Relaxed structures from a DFT study of gaseous Fe(C4H6)(CO)3; name: (butadiene)tricarbonyliron

They can include metastable forms and fragments. An ion may have rearranged or come apart. Learned potentials proposed many of the starting structures.

The neutral form of Fe(C4H6)(CO)3 (7 C, 1 Fe, 6 H and 3 O atoms, singlet), relaxed in ωB97X-D3(BJ):
17
pbc="F F F"
Fe -0.221 -0.106 -0.535
C 0.747 -1.198 0.938
C 1.424 0.031 0.669
C 0.656 1.217 0.752
C -0.723 1.071 1.098
H 0.095 -1.278 1.813
H 1.274 -2.127 0.697
H 2.439 0.064 0.262
H 1.077 2.166 0.409
H -1.365 1.949 0.985
H -1.007 0.424 1.932
C -0.772 1.175 -1.676
O -1.138 2.003 -2.371
C 0.647 -1.006 -1.831
O 1.208 -1.599 -2.629
C -1.7 -1.08 -0.348
O -2.64 -1.704 -0.166

The cation of Fe(C4H6)(CO)3 (7 C, 1 Fe, 6 H and 3 O atoms, charge +1, doublet), relaxed in ωB97X-D3(BJ):
17
pbc="F F F"
Fe -0.07 0.003 -0.609
C 0.861 -1.227 0.964
C 1.45 0.023 0.801
C 0.661 1.226 0.896
C -0.705 1.16 1.155
H 0.033 -1.388 1.659
H 1.43 -2.122 0.697
H 2.467 0.101 0.401
H 1.112 2.168 0.566
H -1.313 2.06 1.03
H -1.133 0.391 1.801
C -0.888 1.231 -1.77
O -1.41 1.989 -2.421
C 0.631 -1.107 -1.951
O 1.06 -1.819 -2.713
C -1.628 -1.034 -0.328
O -2.559 -1.655 -0.178

The anion of Fe(C4H6)(CO)3 (7 C, 1 Fe, 6 H and 3 O atoms, charge -1, doublet), relaxed in ωB97X-D3(BJ):
17
pbc="F F F"
Fe -0.469 -0.86 -0.695
C 0.452 -1.116 1.074
C 0.765 0.19 0.552
C 0.118 1.39 1.094
C 0.554 2.662 1.006
H -0.242 -1.183 1.923
H 1.232 -1.885 1.093
H 1.758 0.36 0.117
H -0.83 1.208 1.621
H -0.023 3.493 1.425
H 1.485 2.909 0.483
C -1.13 0.427 -1.728
O -1.54 1.267 -2.416
C 0.65 -1.631 -1.87
O 1.407 -2.127 -2.597
C -1.701 -2.126 -0.58
O -2.487 -2.98 -0.502
